Relaxed structures from a DFT study of interstitial O in a stack of monoclinic HfO2(001) between TaN(001) electrodes

They can include metastable forms and reference structures, such as a clean host or a free molecule. Learned potentials proposed many of the starting structures, and made any amorphous part.

A periodic cell (Hf60N65O121Ta65), relaxed in r2SCAN:
311
Lattice="11.465 0 0 0.1213 11.555 0 -0.4724 -0.1275 27.6599" pbc="T T T"
Ta 11.419 0.089 0.046
Ta 7.657 6.731 0.048
Ta 2.615 10.136 0.032
Ta 1.77 3.263 0.057
Ta 5.972 3.807 0.097
N 0.949 5.251 0.143
Ta 0.932 7.476 0.126
Ta 9.621 9.278 0.117
Ta 8.815 2.248 0.185
N 8.119 4.42 0.201
Ta 10.232 4.712 0.19
Ta 3.138 5.762 0.205
N 3.094 7.958 0.23
N 9.328 11.541 0.163
Ta 6.105 1.628 1.959
Ta 5.808 6.402 2.023
Ta 0.316 9.704 2.018
N -0.004 0.421 2.125
Ta 2.147 0.651 2.082
N 1.55 3.026 2.141
Ta 9.925 7.33 2.052
Ta 4.567 10.708 2.055
N 6.79 11.04 2.103
N 8.125 1.978 2.184
Ta 10.854 2.663 2.155
Ta 3.665 3.719 2.168
N 6.012 3.958 2.213
N 10.372 4.999 2.244
N 3.887 5.826 2.237
N 7.948 6.572 2.177
N 5.161 8.501 2.162
Ta 7.441 8.832 2.184
N 2.46 9.941 2.222
Ta 9.318 0.206 2.308
N 4.04 1.419 2.289
Ta 1.159 5.325 2.283
N 0.573 7.53 2.311
Ta 2.75 7.684 2.264
N 9.545 9.576 2.29
Ta 8.245 4.137 2.352
N 4.545 10.422 4.246
Ta 11.36 0.601 4.34
N 2.024 0.923 4.29
N 6.276 1.778 4.333
Ta 8.373 2.068 4.319
N 11.333 2.703 4.309
Ta 1.804 3.415 4.278
N 3.988 3.53 4.336
Ta 10.191 4.43 4.309
N 8.153 4.949 4.301
N 0.668 5.261 4.349
N 5.615 6.177 4.341
Ta 7.808 6.983 4.299
N 9.96 7.429 4.305
N 7.407 9.157 4.254
N 0.4 9.796 4.264
Ta 6.59 11.116 4.32
N 8.589 11.473 4.287
Ta 6.178 3.981 4.359
Ta 3.381 5.815 4.383
N 2.964 8.021 4.396
Ta 5.33 8.344 4.354
Ta 9.73 9.696 4.388
Ta 2.509 10.294 4.37
Ta 4.203 1.177 4.518
Ta 0.738 7.376 4.483
O 9.871 1.359 5.504
Ta 8.192 4.248 6.295
Ta 7.242 8.784 6.344
N 10.371 4.682 6.428
Ta 1.039 5.241 6.444
N 8.006 6.67 6.429
N 0.357 0.573 6.513
Ta 2.381 0.755 6.542
N 1.53 3.092 6.486
Ta 3.608 3.882 6.5
N 5.982 4.077 6.521
N 3.787 6.013 6.544
Ta 10.114 6.934 6.508
Ta 2.683 7.82 6.514
N 0.542 8.03 6.514
N 4.96 8.417 6.499
N 9.426 9.295 6.496
Ta 0.042 10.087 6.455
N 2.455 10.086 6.482
Ta 4.724 10.566 6.474
N 6.933 10.953 6.499
N 4.175 1.894 6.609
Ta 5.819 6.34 6.624
Ta 8.972 11.518 6.557
Ta 6.208 1.531 6.671
N 8.115 2.282 6.736
Ta 10.999 2.542 6.66
N 8.147 4.503 8.502
Ta 10.18 5.033 8.535
Ta 0.616 7.253 8.515
Ta 11.198 0.639 8.579
Ta 4.319 0.885 8.607
Ta 1.938 3.198 8.633
N 3.889 3.861 8.617
Ta 6.056 4.234 8.646
Ta 3.037 5.856 8.552
Ta 7.735 6.662 8.63
N 9.909 7.227 8.645
Ta 5.427 8.367 8.567
N 7.399 8.875 8.56
Ta 9.611 9.506 8.572
N 0.189 9.903 8.579
Ta 2.225 10.357 8.575
N 4.75 10.364 8.607
N 2.086 1.015 8.709
Ta 8.459 1.936 8.732
Ta 6.937 11.102 8.662
N 10.468 2.806 8.801
N 0.96 5.104 8.772
N 2.657 8.118 8.751
N 9.014 -0.028 8.938
N 6.296 1.814 8.937
N 5.476 6.241 8.923
O 10.068 5.1 10.583
O 0.443 7.431 10.646
O 5.133 8.254 10.615
O 9.514 8.972 10.643
O 1.761 10.2 10.624
O 4.223 0.076 10.71
O 0.065 1.355 10.675
O 2.401 3.098 10.684
O 6.35 4.241 10.749
O 3.162 6.172 10.707
O 6.9 10.692 10.675
Hf 2.294 8.162 10.828
O 7.706 6.741 10.851
Hf 10.508 3.158 11.017
Hf 5.769 6.236 11.141
Hf 9.951 6.999 11.452
Hf 3.41 1.617 11.57
Hf 5.121 10.014 11.637
Hf 7.172 2.599 11.688
Hf 8.455 10.13 11.827
Hf 0.543 11.358 11.854
Hf 2.516 4.701 11.956
O 5.215 2.184 12.191
O 0.526 4.339 12.226
O 9.988 11.313 12.163
O 3.368 9.044 12.318
O 9.172 2.819 12.608
O 2.183 0.484 12.749
O 4.479 5.034 12.728
O 7.548 0.66 12.997
O 6.751 9.663 12.953
O 9.724 5.544 13.118
O 5.678 7.204 13.064
O 2.979 2.967 13.217
O 9.045 8.409 13.154
O 0.838 9.749 13.159
O 6.904 3.666 13.457
O 2.197 6.042 13.497
O 4.631 10.9 13.476
O -0.051 1.217 13.555
Hf 9.413 0.952 13.943
Hf 0.147 5.573 13.924
Hf 4.917 3.294 14.017
Hf 2.724 10.126 13.998
Hf 7.223 7.915 14.123
Hf 8.634 4.3 14.332
Hf 4.067 6.534 14.318
Hf 10.915 8.781 14.294
Hf 6.392 11.279 14.444
Hf 1.616 1.925 14.459
O 9.876 10.619 14.679
O 0.774 3.744 14.844
O 7.717 6.088 14.801
O 3.261 8.376 14.827
O 5.439 1.542 14.892
O 9.491 2.573 15.326
O 0.361 7.185 15.331
O 2.588 0.254 15.385
O 4.968 4.906 15.356
O 7.246 9.53 15.425
O 7.953 0.522 15.665
O 3.418 2.823 15.744
O 10.271 5.104 15.655
O 5.742 7.448 15.698
O 1.214 9.713 15.656
O 9.77 8.482 16.099
O 7.513 3.927 16.185
O 2.982 6.211 16.157
O 5.278 10.875 16.208
O 0.641 1.62 16.28
Hf 11.188 3.435 16.618
Hf 6.613 5.729 16.622
Hf 2.068 8.028 16.567
Hf 8.972 10.359 16.574
Hf 4.284 1.151 16.661
Hf 8.005 2.152 17.031
Hf 10.335 6.738 16.99
Hf 5.795 9.08 17.045
Hf 1.268 11.335 17.013
Hf 3.446 4.46 17.052
O 10.708 11.097 17.327
O 8.34 6.399 17.429
O 3.793 8.721 17.439
O 6.025 1.763 17.523
O 1.46 4.096 17.474
O 0.764 7.018 17.937
O 3.009 0.1 18.006
O 9.901 2.392 18.008
O 5.347 4.718 18.021
O 7.684 9.344 17.962
O 1.515 9.476 18.221
O 8.318 0.259 18.253
O 10.64 4.847 18.277
O 6.091 7.173 18.333
O 3.77 2.574 18.381
O 9.976 7.702 18.834
O 0.763 0.803 18.926
O 7.652 3.191 18.885
O 3.082 5.507 18.859
O 5.42 10.149 18.855
Hf 10.222 0.513 19.211
Hf 7.983 7.431 19.245
Hf 3.413 9.785 19.196
Hf 5.654 2.855 19.328
Hf 1.066 5.175 19.258
Hf 0.256 8.441 19.579
Hf 7.155 10.841 19.604
Hf 2.468 1.599 19.717
Hf 9.407 3.834 19.674
Hf 4.818 6.133 19.702
O 10.592 10.14 19.823
O 8.481 5.635 20.109
O 3.977 7.985 20.076
O 6.226 1.132 20.229
O 1.575 3.431 20.186
O 1.191 6.813 20.52
O 7.992 9.134 20.494
O 3.521 11.457 20.597
O 10.29 2.152 20.662
O 5.716 4.472 20.677
O 1.953 9.377 20.743
O 8.721 0.113 20.854
O 10.994 4.744 20.9
O 6.531 7 21.011
O 4.204 2.458 21.079
O 1.506 1.329 21.55
O 3.642 5.772 21.503
O 10.69 8.115 21.503
O 6.108 10.556 21.477
O 8.269 3.444 21.621
Hf 9.713 9.862 21.736
Hf 2.75 7.625 21.765
Hf 0.44 3.076 21.932
Hf 7.396 5.254 21.907
Hf 5.123 0.821 22.038
O 0.04 10.86 22.132
Hf 2.129 10.991 22.12
Hf 6.445 8.747 22.154
Hf 8.716 1.577 22.263
Hf 10.829 6.279 22.434
Hf 4.211 4.13 22.5
O 4.516 8.177 22.749
O 8.894 6.003 22.99
O 8.309 8.9 22.971
O 6.844 1.36 23.104
O 2.254 3.435 23.052
O 1.495 6.691 23.192
O 2.276 9.121 23.239
O 3.996 11.183 23.195
O 5.919 5.053 23.294
O 10.435 2.015 23.369
O -0.018 4.505 23.387
O 9.177 11.29 23.426
O 4.544 2.224 23.74
O 1.576 0.434 24.044
Hf -0.387 -0.063 24.078
O 6.149 9.48 24.076
O 10.814 7.083 24.312
O 3.588 5.065 24.379
Hf 4.096 9.387 24.401
O -0.315 9.628 24.486
Hf 1.589 5.023 24.563
Hf 7.967 10.101 24.639
Hf 2.736 1.872 24.721
Hf 1.056 8.269 24.704
Hf 6.129 1.833 25.243
Hf 5.315 5.789 25.328
Hf 9.22 6.688 25.444
Hf 10.177 2.735 25.505
O 1.227 3.13 25.509
O 8.246 2.226 25.633
O 7.23 6.392 25.567
O 4.596 7.777 25.553
O 6.81 11.394 25.646
O 5.768 3.792 25.718
O 9.836 4.72 25.714
O 8.902 8.79 25.701
O 2.412 9.528 25.663
O 10.661 0.691 25.816
O 1.473 6.572 25.898
N -0.065 9.408 27.389
N 6.079 1.652 27.464
N 5.026 5.862 27.505
N 9.488 6.842 27.541
N 4.293 10.39 27.513
N 1.538 0.818 27.594
Ta 3.774 1.186 27.551
N 10.537 2.58 27.583
N 3.393 3.442 27.626
N 6.909 8.858 27.642
Ta 6.229 11.084 27.644
Ta 4.868 8.096 27.654

A periodic cell (Hf60N65O121Ta65), relaxed in r2SCAN:
311
Lattice="11.465 0 0 0.1213 11.555 0 -0.4724 -0.1275 27.6599" pbc="T T T"
Ta 1.939 2.895 0.005
N 9.941 7.15 -0.001
Ta 6.723 11.3 0.012
Ta 11.187 0.312 0.066
Ta 8.8 2.17 0.08
Ta 5.994 4.025 0.104
Ta 3.108 5.955 0.138
Ta 7.51 6.66 0.1
Ta 0.909 7.513 0.141
N 3.007 8.136 0.103
N 7.147 8.868 0.062
Ta 9.755 9.561 0.097
N 8.23 4.436 0.16
N 1.124 5.189 0.222
Ta 10.465 4.864 0.32
Ta 2.231 0.831 2.006
Ta 6.189 1.707 1.956
Ta 3.851 3.39 2.042
Ta 5.475 6.255 2.041
Ta 4.652 10.829 1.959
Ta 9.207 0.004 2.136
Ta 10.857 2.658 2.091
Ta 10.063 7.568 2.138
N 9.016 9.437 2.061
Ta 0.311 9.796 2.143
N 0.004 0.499 2.22
N 8.451 2.121 2.193
N 1.661 2.971 2.176
N 6.09 4.014 2.228
N 7.717 6.695 2.159
Ta 2.972 7.756 2.168
N 4.973 8.525 2.17
Ta 7.08 8.815 2.241
N 2.508 10.114 2.172
N 6.882 11.157 2.194
Ta 8.474 4.321 2.251
Ta 0.951 5.229 2.338
N 3.331 5.488 2.274
N 0.73 7.574 2.267
N 10.272 5.512 2.368
N 4.22 1.315 2.642
Ta 9.683 9.624 4.122
N 9.65 7.573 4.184
N 4.736 10.532 4.229
N 8.832 0.168 4.347
N 2.053 0.728 4.306
Ta 8.545 2.363 4.327
N 3.937 3.533 4.348
Ta 10.461 4.489 4.256
N 1.239 4.636 4.312
N 8.252 4.76 4.298
N 5.478 6.137 4.338
Ta 7.642 6.909 4.253
N 7.432 9.187 4.287
N 0.509 9.809 4.341
Ta 11.111 0.4 4.387
N 6.417 1.854 4.36
N 10.864 2.47 4.395
Ta 6.169 3.992 4.383
Ta 0.866 7.681 4.404
N 3.027 8.037 4.411
Ta 5.284 8.339 4.391
Ta 2.644 10.311 4.424
Ta 1.975 2.805 4.451
Ta 3.092 5.796 4.466
Ta 6.767 11.22 4.471
Ta 4.345 1.206 4.667
O 11.236 6.187 5.223
Ta 10.062 7.401 6.335
Ta 8.258 4.339 6.363
N 8.059 6.593 6.427
Ta 7.287 8.713 6.35
N 9.437 9.374 6.41
N 0.353 0.599 6.456
N 8.475 2.188 6.538
N 1.622 2.966 6.53
N 6.043 4.017 6.546
N 10.417 4.348 6.495
Ta 1.034 5.078 6.453
N 0.631 8.084 6.534
N 5.028 8.438 6.53
Ta 0.112 10.106 6.519
N 2.512 10.123 6.533
Ta 4.772 10.615 6.537
Ta 8.996 -0.023 6.578
Ta 2.412 0.826 6.581
Ta 10.623 2.292 6.63
Ta 3.686 3.86 6.566
N 3.795 6.003 6.554
Ta 5.816 6.266 6.638
Ta 2.722 7.82 6.575
N 7.019 10.908 6.562
Ta 6.407 1.56 6.682
N 4.325 1.881 6.774
N 8.231 4.418 8.521
Ta 10.39 4.981 8.483
Ta 3.023 5.858 8.55
N 9.882 7.125 8.474
Ta 0.565 7.222 8.472
Ta 11.222 0.521 8.607
Ta 1.966 3.097 8.629
Ta 7.713 6.543 8.626
Ta 5.468 8.341 8.604
N 7.437 8.806 8.559
Ta 9.588 9.473 8.597
Ta 2.127 10.334 8.624
N 2.116 0.947 8.736
Ta 4.421 0.858 8.674
Ta 8.503 2.009 8.737
N 3.866 3.876 8.685
Ta 6.087 4.212 8.664
N 0.138 9.782 8.655
N 4.838 10.326 8.651
Ta 6.986 11.058 8.672
N 10.595 2.739 8.812
N 1.038 5.066 8.768
N 2.612 8.112 8.812
N 9.026 0 8.949
N 5.454 6.217 8.932
N 6.358 1.761 8.963
O 10.14 5.031 10.518
O 0.374 7.363 10.607
O 5.222 8.206 10.64
O 9.489 8.867 10.64
O 4.195 -0.005 10.741
O 0.033 1.263 10.691
O 2.334 3.05 10.696
O 3.125 6.157 10.726
O 1.733 10.152 10.665
O 6.908 10.672 10.683
O 6.347 4.183 10.754
O 7.73 6.643 10.861
Hf 2.212 8.106 10.866
Hf 10.529 3.085 11.03
Hf 5.78 6.185 11.15
Hf 3.41 1.581 11.549
Hf 9.94 6.91 11.471
Hf 7.177 2.536 11.675
Hf 5.12 9.954 11.652
Hf 8.458 10.061 11.812
Hf 0.538 11.311 11.9
Hf 2.508 4.66 11.952
O 5.211 2.135 12.184
O 0.521 4.302 12.243
O 9.98 11.237 12.188
O 3.367 8.982 12.312
O 9.173 2.762 12.605
O 4.476 4.998 12.714
O 2.188 0.446 12.759
O 7.539 0.634 13.007
O 6.766 9.625 12.957
O 9.717 5.477 13.101
O 5.681 7.161 13.073
O 2.978 2.931 13.207
O 9.043 8.355 13.167
O 0.842 9.678 13.168
O 6.901 3.622 13.444
O 2.192 5.995 13.505
O 4.634 10.826 13.501
O -0.056 1.174 13.564
Hf 0.146 5.527 13.933
Hf 9.4 0.91 13.951
Hf 4.915 3.256 14.003
Hf 2.728 10.08 14.003
Hf 7.218 7.88 14.135
Hf 8.62 4.256 14.33
Hf 4.061 6.498 14.315
Hf 10.901 8.736 14.299
Hf 6.391 11.244 14.449
Hf 1.622 1.888 14.458
O 9.878 10.583 14.696
O 0.767 3.704 14.844
O 7.714 6.049 14.797
O 3.255 8.336 14.833
O 5.425 1.505 14.886
O 9.479 2.536 15.325
O 4.959 4.87 15.347
O 0.35 7.149 15.334
O 2.583 0.215 15.387
O 7.236 9.497 15.436
O 7.947 0.487 15.668
O 3.402 2.791 15.736
O 10.262 5.071 15.653
O 5.734 7.416 15.701
O 1.208 9.679 15.662
O 9.759 8.449 16.103
O 7.5 3.896 16.18
O 2.976 6.183 16.158
O 5.278 10.853 16.221
O 0.635 1.589 16.279
Hf 11.182 3.403 16.616
Hf 6.603 5.7 16.619
Hf 2.059 7.998 16.575
Hf 8.964 10.327 16.582
Hf 4.271 1.123 16.658
Hf 7.992 2.124 17.03
Hf 3.432 4.43 17.046
Hf 10.322 6.706 16.994
Hf 1.256 11.305 17.014
Hf 5.779 9.053 17.052
O 10.695 11.07 17.334
O 8.322 6.384 17.423
O 3.777 8.709 17.439
O 6.01 1.748 17.515
O 1.445 4.078 17.471
O 0.748 6.998 17.939
O 2.995 0.08 18.008
O 9.886 2.373 18.003
O 5.332 4.699 18.016
O 7.67 9.32 17.975
O 1.499 9.455 18.226
O 8.301 0.237 18.257
O 10.628 4.829 18.277
O 6.071 7.158 18.328
O 3.752 2.555 18.37
O 9.958 7.69 18.832
O 0.748 0.782 18.924
O 7.637 3.17 18.879
O 3.066 5.488 18.853
O 5.406 10.123 18.868
Hf 10.207 0.496 19.21
Hf 7.961 7.431 19.238
Hf 3.391 9.777 19.202
Hf 5.633 2.845 19.313
Hf 1.052 5.165 19.259
Hf 0.233 8.431 19.585
Hf 7.135 10.831 19.612
Hf 2.447 1.587 19.716
Hf 9.39 3.82 19.664
Hf 4.792 6.132 19.695
O 10.58 10.135 19.838
O 8.452 5.62 20.072
O 3.939 7.974 20.068
O 6.195 1.118 20.212
O 1.549 3.417 20.176
O 1.171 6.807 20.52
O 7.976 9.126 20.512
O 3.494 11.447 20.604
O 10.275 2.141 20.651
O 5.685 4.464 20.672
O 1.922 9.376 20.747
O 8.704 0.107 20.859
O 10.976 4.74 20.912
O 6.513 7.006 20.997
O 4.175 2.451 21.058
O 1.469 1.323 21.542
O 3.62 5.782 21.493
O 10.661 8.112 21.508
O 6.096 10.559 21.496
O 8.264 3.446 21.6
Hf 2.723 7.631 21.769
Hf 9.685 9.862 21.753
Hf 0.408 3.074 21.933
Hf 7.394 5.258 21.868
Hf 5.107 0.831 22.031
Hf 2.086 10.99 22.128
Hf 6.441 8.748 22.166
O 0.002 10.836 22.18
Hf 8.72 1.584 22.256
Hf 10.802 6.284 22.449
Hf 4.205 4.137 22.467
O 4.496 8.203 22.732
O 8.874 6.01 22.933
O 2.234 3.451 23.023
O 8.29 8.938 23.016
O 6.838 1.403 23.063
O 1.46 6.684 23.196
O 2.247 9.122 23.24
O 3.956 11.238 23.21
O 10.438 2.038 23.343
O 5.914 5.092 23.264
O -0.063 4.493 23.431
O 9.148 11.316 23.449
O 4.557 2.276 23.707
O 1.529 0.451 24.034
Hf 11.04 -0.059 24.125
O 6.122 9.481 24.086
O 3.588 5.079 24.331
O 10.761 7.135 24.309
Hf 4.063 9.425 24.389
Hf 1.595 5.026 24.544
Hf 2.712 1.895 24.644
O 11.143 9.662 24.628
Hf 1.026 8.262 24.74
Hf 7.892 10.181 24.667
Hf 6.18 1.951 25.184
Hf 5.332 5.823 25.233
O 8.255 2.345 25.535
Hf 10.213 2.886 25.45
O 1.215 3.135 25.492
O 4.552 7.794 25.515
O 6.537 -0.052 25.558
O 7.246 6.448 25.616
Hf 9.239 6.8 25.566
O 2.388 9.603 25.618
O 5.774 3.886 25.697
O 10.588 0.817 25.791
O 9.905 4.851 25.805
O 8.826 8.894 25.788
O 1.497 6.545 25.902
Ta 3.729 1.25 27.432
N 6.046 1.789 27.439
N 4.875 5.921 27.415
N 4.314 10.45 27.393
N 1.447 0.624 27.484
N 10.479 2.668 27.537
N 3.398 3.58 27.536
N 8.452 -0.093 27.592
Ta 4.711 8.068 27.609
N -0.025 9.672 27.588
Ta 2.238 10.143 27.627

A periodic cell (Hf60N65O121Ta65), relaxed in r2SCAN:
311
Lattice="11.465 0 0 0.1213 11.555 0 -0.4724 -0.1275 27.6599" pbc="T T T"
Ta 11.132 0.198 0.045
Ta 1.911 2.857 0.033
Ta 2.797 10.255 0.02
Ta 6.868 11.284 -0.002
Ta 8.729 2.236 0.057
Ta 5.936 3.995 0.07
Ta 10.57 5.043 0.149
Ta 3.148 5.88 0.149
Ta 7.571 6.617 0.078
Ta 0.774 7.417 0.07
N 7.319 8.85 0.078
Ta 9.51 9.523 0.095
N 0.257 9.735 0.096
N 8.23 4.417 0.181
N 2.959 8.007 0.224
N 1.175 5.191 0.275
Ta 6.23 1.634 1.904
Ta 3.865 3.353 2.022
Ta 5.648 6.311 2.018
Ta 4.685 10.79 1.959
N 11.411 0.552 2.083
Ta 2.243 0.853 2.058
Ta 10.614 2.653 2.06
Ta 10.097 6.958 2.094
Ta 9.219 11.435 2.061
N 8.43 1.974 2.223
N 1.596 3.056 2.151
N 6.032 3.951 2.205
N 3.593 5.562 2.202
N 7.897 6.615 2.178
N 0.704 7.617 2.243
N 5.066 8.541 2.162
N 9.501 9.153 2.177
N 2.493 10.143 2.175
N 6.956 11.057 2.212
Ta 8.232 4.183 2.322
N 10.449 4.831 2.255
Ta 2.865 7.739 2.324
Ta 7.258 8.787 2.259
Ta 0.14 9.849 2.256
Ta 1.349 5.364 2.456
N 4.259 1.317 2.628
Ta 11.147 0.307 4.218
N 4.831 10.56 4.209
N 1.926 0.913 4.31
N 10.702 2.417 4.332
Ta 1.868 3.104 4.316
N 3.952 3.527 4.304
N 0.665 4.72 4.332
N 8.023 4.955 4.287
N 5.612 6.214 4.321
Ta 7.732 6.96 4.304
N 9.956 7.218 4.298
N 7.557 9.2 4.322
Ta 9.713 9.479 4.34
N 0.619 9.757 4.332
Ta 2.737 10.391 4.342
N 8.953 0.02 4.39
N 6.339 1.74 4.368
Ta 8.52 2.183 4.36
Ta 6.208 3.848 4.367
Ta 10.125 4.455 4.365
Ta 3.495 5.766 4.386
Ta 0.545 7.678 4.444
N 3.212 8.167 4.372
Ta 5.369 8.434 4.351
Ta 6.809 11.179 4.523
Ta 4.258 1.144 4.663
O 1.865 6.456 5.385
Ta 8.181 4.287 6.298
N -0.088 0.493 6.399
Ta 0.973 5.022 6.43
Ta 7.337 8.743 6.38
Ta 0.118 9.963 6.41
N 1.457 2.91 6.489
Ta 3.607 3.838 6.5
N 6.009 4.004 6.538
N 10.328 4.556 6.483
N 8.038 6.631 6.463
Ta 10.174 6.815 6.496
Ta 2.755 7.845 6.525
N 5.051 8.441 6.531
N 9.519 9.293 6.503
N 2.496 10.075 6.458
Ta 4.758 10.582 6.535
Ta 2.221 0.787 6.579
N 8.474 2.165 6.639
N 3.855 5.976 6.579
N 0.567 7.991 6.635
N 7.09 10.976 6.589
Ta 9.149 0.008 6.652
Ta 6.297 1.568 6.674
N 4.154 1.856 6.704
Ta 5.856 6.327 6.683
Ta 10.696 2.398 6.804
N 8.15 4.423 8.536
Ta 3.057 5.837 8.536
Ta 0.63 7.141 8.525
Ta 4.319 0.867 8.628
Ta 1.958 3.183 8.615
N 3.899 3.851 8.622
Ta 10.177 4.947 8.579
N 9.937 7.15 8.641
Ta 5.495 8.331 8.614
N 7.456 8.843 8.588
Ta 9.65 9.506 8.604
N 0.197 9.956 8.565
Ta 2.276 10.364 8.572
Ta -0.133 0.667 8.739
Ta 6.045 4.207 8.676
Ta 7.754 6.601 8.677
N 2.644 8.109 8.729
N 4.771 10.331 8.659
Ta 6.953 11.081 8.673
N 2.073 1.014 8.781
Ta 8.439 1.936 8.799
N 0.978 5.036 8.778
N 6.282 1.753 8.946
N 10.447 2.772 8.939
N 9.038 -0.019 8.967
N 5.493 6.213 8.957
O 10.073 5.081 10.607
O 5.149 8.227 10.639
O 1.764 10.172 10.618
O 4.216 0.061 10.74
O 2.429 3.129 10.674
O 3.183 6.155 10.707
O 0.454 7.396 10.652
O 9.539 8.953 10.657
O 6.906 10.665 10.68
O 0.155 1.415 10.784
O 6.32 4.197 10.765
Hf 2.299 8.146 10.81
O 7.717 6.697 10.887
Hf 10.509 3.15 11.099
Hf 5.764 6.199 11.164
Hf 9.953 6.981 11.473
Hf 3.377 1.609 11.564
Hf 5.112 9.996 11.648
Hf 7.149 2.552 11.729
Hf 8.458 10.111 11.835
Hf 0.532 11.316 11.848
Hf 2.514 4.7 11.964
O 9.974 11.322 12.149
O 5.183 2.161 12.206
O 0.524 4.324 12.242
O 3.359 9.02 12.318
O 9.151 2.8 12.652
O 4.468 5.019 12.742
O 2.17 0.457 12.755
O 7.526 0.652 13.001
O 6.751 9.653 12.96
O 9.719 5.518 13.128
O 5.664 7.19 13.073
O 2.951 2.952 13.215
O 9.036 8.382 13.153
O 0.823 9.727 13.161
O 6.88 3.649 13.477
O 2.184 6.034 13.511
O 4.62 10.862 13.494
O -0.07 1.184 13.587
Hf 0.139 5.557 13.942
Hf 9.398 0.937 13.956
Hf 4.888 3.276 14.027
Hf 2.709 10.108 14
Hf 7.209 7.901 14.128
Hf 8.615 4.285 14.346
Hf 4.053 6.526 14.331
Hf 10.902 8.763 14.304
Hf 1.598 1.903 14.462
Hf 6.375 11.261 14.454
O 9.84 10.591 14.664
O 0.752 3.723 14.845
O 7.695 6.072 14.798
O 3.242 8.365 14.838
O 5.415 1.522 14.894
O 9.47 2.554 15.342
O 0.345 7.167 15.348
O 2.571 0.233 15.392
O 4.946 4.891 15.366
O 7.223 9.511 15.433
O 7.936 0.504 15.665
O 3.397 2.812 15.739
O 10.253 5.09 15.66
O 5.719 7.435 15.698
O 1.189 9.696 15.661
O 9.752 8.468 16.097
O 7.498 3.92 16.196
O 2.964 6.203 16.167
O 5.262 10.865 16.219
O 0.632 1.61 16.29
Hf 11.172 3.421 16.62
Hf 6.591 5.719 16.624
Hf 2.048 8.017 16.58
Hf 8.949 10.339 16.573
Hf 4.257 1.137 16.663
Hf 7.982 2.137 17.031
Hf 10.318 6.726 16.997
Hf 1.249 11.32 17.018
Hf 3.425 4.447 17.056
Hf 5.766 9.066 17.05
O 10.684 11.085 17.318
O 8.316 6.411 17.41
O 3.768 8.713 17.447
O 5.999 1.757 17.512
O 1.438 4.092 17.473
O 2.99 0.088 18.017
O 9.88 2.385 18.008
O 5.324 4.709 18.025
O 0.748 7.01 17.958
O 7.659 9.334 17.964
O 1.493 9.47 18.231
O 8.293 0.245 18.251
O 10.62 4.842 18.27
O 6.061 7.168 18.325
O 3.74 2.561 18.37
O 9.951 7.712 18.825
O 0.739 0.792 18.918
O 7.627 3.163 18.883
O 3.056 5.5 18.863
O 5.396 10.129 18.865
Hf 10.199 0.505 19.2
Hf 7.954 7.439 19.23
Hf 3.385 9.776 19.211
Hf 5.623 2.846 19.314
Hf 1.044 5.161 19.262
Hf 0.227 8.437 19.593
Hf 7.126 10.836 19.605
Hf 2.445 1.576 19.722
Hf 9.386 3.818 19.656
Hf 4.789 6.135 19.703
O 10.591 10.156 19.837
O 8.44 5.616 20.038
O 3.939 7.979 20.085
O 6.182 1.114 20.205
O 1.553 3.409 20.177
O 7.966 9.133 20.497
O 1.127 6.79 20.564
O 3.49 11.435 20.617
O 10.274 2.132 20.654
O 5.681 4.46 20.675
O 1.917 9.361 20.763
O 8.695 0.112 20.857
O 10.97 4.718 20.882
O 6.515 7.005 20.988
O 4.17 2.442 21.052
O 1.449 1.296 21.542
O 3.619 5.778 21.493
O 10.634 8.127 21.47
O 6.082 10.553 21.488
O 8.27 3.444 21.591
Hf 9.67 9.873 21.738
Hf 2.729 7.634 21.799
Hf 0.405 3.056 21.92
Hf 7.422 5.268 21.858
Hf 5.097 0.82 22.024
Hf 6.428 8.744 22.16
O 0.003 10.781 22.23
Hf 2.086 10.967 22.153
Hf 8.727 1.59 22.256
Hf 10.864 6.299 22.381
Hf 4.234 4.135 22.454
O 4.5 8.169 22.757
O 8.922 6.021 22.867
O 6.841 1.391 23.048
O 2.252 3.418 23.017
O 8.28 8.95 22.995
O 1.488 6.667 23.206
O 3.956 11.236 23.223
O 5.948 5.089 23.254
O 2.258 9.12 23.279
O 10.435 2.044 23.357
O -0.042 4.499 23.386
O 9.165 11.316 23.45
O 4.564 2.268 23.695
O 1.53 0.436 24.048
O 6.112 9.477 24.074
Hf 11.044 -0.081 24.154
O 10.77 7.199 24.209
O 3.63 5.067 24.303
Hf 4.056 9.414 24.418
Hf 1.632 4.982 24.478
Hf 2.718 1.877 24.648
Hf 7.87 10.207 24.637
Hf 1.009 8.203 24.838
O -0.248 9.703 24.79
Hf 6.167 1.956 25.15
Hf 5.365 5.846 25.208
O 6.512 -0.036 25.526
O 8.251 2.363 25.515
Hf 10.214 2.87 25.455
O 1.205 3.118 25.499
Hf 9.3 6.855 25.518
O 4.588 7.795 25.548
O 7.28 6.435 25.603
O 5.768 3.892 25.687
O 9.891 4.86 25.718
O 8.807 8.92 25.736
O 2.432 9.535 25.696
O 10.618 0.847 25.822
O 1.569 6.41 25.907
Ta 3.728 1.233 27.423
N 6.002 1.78 27.387
N 4.915 5.92 27.4
N 4.4 10.422 27.396
N 8.475 -0.031 27.489
N 1.431 0.54 27.528
N 3.366 3.563 27.482
N 10.43 2.716 27.583
N 9.383 7.024 27.625
Ta 4.817 8.08 27.651
